Relaxed surfaces of BaSc2Te4 (Pnma)

Miller indices refer to the conventional cell with roughly a = 13.2 Å, b = 4.2 Å, c = 15.6 Å. A slab's termination, or an adsorbate's site, needn't be the most stable one. Unless it was free, the lattice is the bulk crystal's, which may come from another functional.

A (100) slab (4 Ba, 8 Sc and 16 Te atoms), relaxed in r2SCAN:
28
Lattice="4.3103 0 0 0 15.6757 0 0 0 28.8988" pbc="T T F"
Ba 1.078 5.041 8.335
Te 3.233 2.46 8.449
Te 3.233 7.536 9.34
Te 1.078 14.505 9.759
Sc 1.078 1.599 10.311
Sc 1.078 9.323 10.33
Te 3.233 11.178 10.67
Te 1.078 4.477 11.605
Sc 3.233 14.033 11.622
Te 3.233 1.171 12.279
Sc 3.233 6.264 12.344
Te 1.078 8.193 12.863
Te 1.078 13.348 13.723
Ba 3.233 10.59 14.26
Ba 1.078 2.752 14.639
Te 3.233 5.51 15.176
Te 3.233 0.355 16.035
Te 1.078 9.009 16.62
Sc 1.078 14.102 16.555
Sc 1.078 6.195 17.277
Te 3.233 12.315 17.294
Te 1.078 3.34 18.229
Sc 3.233 1.486 18.569
Sc 3.233 9.437 18.587
Te 3.233 6.667 19.139
Te 1.078 15.374 19.558
Te 1.078 10.298 20.449
Ba 3.233 12.879 20.564

A (001) slab (4 Ba, 8 Sc and 16 Te atoms), relaxed in r2SCAN:
28
Lattice="4.3103 0 0 0 13.4309 0 0 0 30.388" pbc="T T F"
Te 1.078 6.891 7.963
Te 3.233 10.65 8.838
Ba 1.078 3.697 9.131
Sc 3.233 7.765 9.644
Sc 1.078 12.322 9.625
Te 3.233 1.023 9.72
Te 3.233 5.198 11.129
Te 1.078 8.396 11.728
Te 1.078 12.305 12.43
Sc 3.233 0.851 12.79
Sc 1.078 5.824 12.98
Te 1.078 2.761 13.505
Ba 3.233 9.898 13.969
Te 3.233 6.425 14.845
Te 3.233 13.14 15.543
Ba 3.233 3.182 16.419
Te 1.078 9.477 16.883
Sc 1.078 12.54 17.408
Sc 3.233 7.567 17.598
Te 1.078 5.589 17.958
Te 1.078 1.681 18.66
Te 3.233 11.914 19.259
Sc 3.233 1.05 20.744
Te 3.233 7.739 20.668
Sc 1.078 5.607 20.763
Ba 1.078 10.413 21.257
Te 3.233 3.935 21.55
Te 1.078 0.175 22.425

A (111) slab (12 Ba, 24 Sc and 48 Te atoms), relaxed in r2SCAN:
84
Lattice="14.1056 0 0 1.3171 16.204 0 0 0 27.759" pbc="T T F"
Te 4.061 13.853 7.893
Te 7.999 1.406 8.165
Te 8.92 9.116 8.186
Te 1.443 10.423 8.445
Te 1.265 2.696 8.626
Sc 2.682 16.117 8.838
Ba 6.372 7.018 9.09
Te 12.693 7.563 9.179
Ba 6.953 15.296 9.247
Sc 10.11 0.072 9.286
Te 9.163 5.115 9.552
Te 14.201 15.418 9.58
Sc 3.656 11.575 9.705
Sc 8.999 11.319 9.765
Te 10.228 13.917 10.088
Te 5.006 3.941 10.186
Ba 12.592 4.278 10.196
Sc 1.069 8.274 10.328
Sc 10.188 7.659 10.485
Ba 13.38 12.152 10.514
Sc 7.688 2.919 10.723
Te 6.516 11.965 10.756
Te 3.844 8.938 11.109
Te 2.777 0.088 11.215
Sc 2.424 2.981 11.248
Te 10.207 1.567 11.546
Te 1.314 5.695 11.792
Te 10.513 10.308 11.797
Te 2.512 12.695 12.007
Te 7.605 7.908 12.175
Te 6.525 0.495 12.271
Sc 1.436 15.406 12.434
Te 14.023 2.056 12.733
Te 14.178 9.502 12.664
Ba 4.716 6.013 12.96
Te 11.354 6.366 13.015
Sc 10.345 15.365 12.983
Sc 7.903 10.573 13.316
Ba 5.618 14.09 13.358
Te 7.746 4.088 13.53
Te 13.079 14.331 13.526
Sc 2.722 10.269 13.617
Sc 14.018 6.975 14.142
Te 3.661 2.913 14.233
Te 8.993 13.156 14.229
Ba 11.122 3.154 14.401
Sc 8.837 6.67 14.443
Te 5.386 10.878 14.744
Sc 6.395 1.879 14.776
Ba 12.024 11.231 14.799
Te 2.716 15.188 15.026
Te 2.562 7.742 15.095
Sc 1.199 1.837 15.325
Te 8.898 0.544 15.488
Te 9.135 9.335 15.584
Te 14.228 4.549 15.752
Te 6.227 6.935 15.962
Te 1.32 11.549 15.967
Te 6.533 15.677 16.213
Te 12.645 0.951 16.544
Sc 14.316 14.263 16.511
Te 12.896 8.306 16.65
Te 10.224 5.279 17.003
Sc 9.052 14.324 17.036
Ba 3.36 5.091 17.245
Sc 6.552 9.584 17.274
Sc 1.565 8.969 17.431
Ba 4.148 12.966 17.563
Te 11.734 13.302 17.573
Te 6.512 3.327 17.671
Sc 7.741 5.924 17.994
Sc 13.083 5.668 18.054
Te 2.539 1.825 18.179
Te 7.577 12.128 18.207
Sc 5.313 0.968 18.473
Ba 9.787 1.948 18.512
Te 4.047 9.681 18.58
Ba 10.368 10.226 18.669
Sc 14.058 1.127 18.921
Te 1.369 14.547 19.133
Te 1.192 6.821 19.314
Te 7.82 8.127 19.573
Te 8.741 15.838 19.594
Te 12.679 3.39 19.866

A (302) slab (12 Ba, 24 Sc and 48 Te atoms), relaxed in r2SCAN:
84
Lattice="4.3103 0 0 0 54.158 0 0 0 26.8036" pbc="T T F"
Te 3.233 50.292 7.738
Te 3.233 14.881 7.777
Te 1.078 24.324 7.967
Te 1.078 0.022 8.056
Te 3.233 20.182 8.349
Te 3.233 33.505 8.326
Te 1.078 41.479 8.529
Ba 1.078 17.369 9.127
Te 3.233 9.779 9.331
Ba 3.233 43.984 9.314
Sc 1.078 49.296 9.334
Sc 3.233 52.798 9.328
Sc 3.233 12.788 9.391
Sc 1.078 21.728 9.506
Sc 3.233 25.383 9.525
Te 1.078 37.784 9.554
Sc 3.233 39.705 9.556
Sc 1.078 34.627 9.836
Ba 1.078 2.915 9.884
Ba 3.233 30.152 9.947
Te 3.233 5.854 9.957
Sc 1.078 7.906 9.971
Te 3.233 47.485 10.484
Te 1.078 27.346 10.637
Te 3.233 23.132 11.122
Te 1.078 51.447 11.066
Te 1.078 12.952 11.238
Te 1.078 32.186 11.433
Te 3.233 0.788 11.541
Te 3.233 16.412 11.749
Te 3.233 35.361 11.913
Te 1.078 44.303 11.887
Te 1.078 19.976 11.991
Te 3.233 40.53 12.377
Te 1.078 8.037 12.76
Ba 3.233 10.817 13.019
Sc 3.233 46.011 13.01
Sc 3.233 6.024 13.12
Te 1.078 4.119 13.217
Ba 1.078 37.714 13.243
Sc 1.078 15.175 13.349
Sc 3.233 32.859 13.262
Sc 1.078 1.026 13.541
Sc 3.233 18.71 13.455
Te 3.233 29.765 13.587
Ba 3.233 50.329 13.561
Sc 1.078 27.861 13.683
Ba 1.078 23.068 13.785
Sc 1.078 42.032 13.793
Te 3.233 25.848 14.044
Te 1.078 47.512 14.427
Te 3.233 13.909 14.813
Te 3.233 43.74 14.917
Te 1.078 52.682 14.891
Te 1.078 17.473 15.054
Te 1.078 33.096 15.262
Te 3.233 1.699 15.371
Te 3.233 20.933 15.566
Te 1.078 10.753 15.682
Te 3.233 36.596 15.738
Te 3.233 6.539 16.167
Te 1.078 40.558 16.319
Sc 3.233 25.979 16.833
Te 1.078 28.031 16.847
Ba 1.078 3.733 16.856
Ba 3.233 30.97 16.919
Sc 3.233 53.416 16.967
Sc 1.078 48.338 17.248
Te 3.233 50.259 17.25
Sc 1.078 8.501 17.278
Sc 3.233 12.157 17.297
Sc 1.078 21.097 17.413
Te 1.078 24.106 17.473
Sc 1.078 35.245 17.476
Sc 3.233 38.747 17.469
Ba 1.078 44.059 17.49
Ba 3.233 16.516 17.677
Te 3.233 46.564 18.275
Te 1.078 0.38 18.478
Te 1.078 13.702 18.455
Te 3.233 33.863 18.748
Te 3.233 9.561 18.837
Te 1.078 19.004 19.026
Te 1.078 37.751 19.066
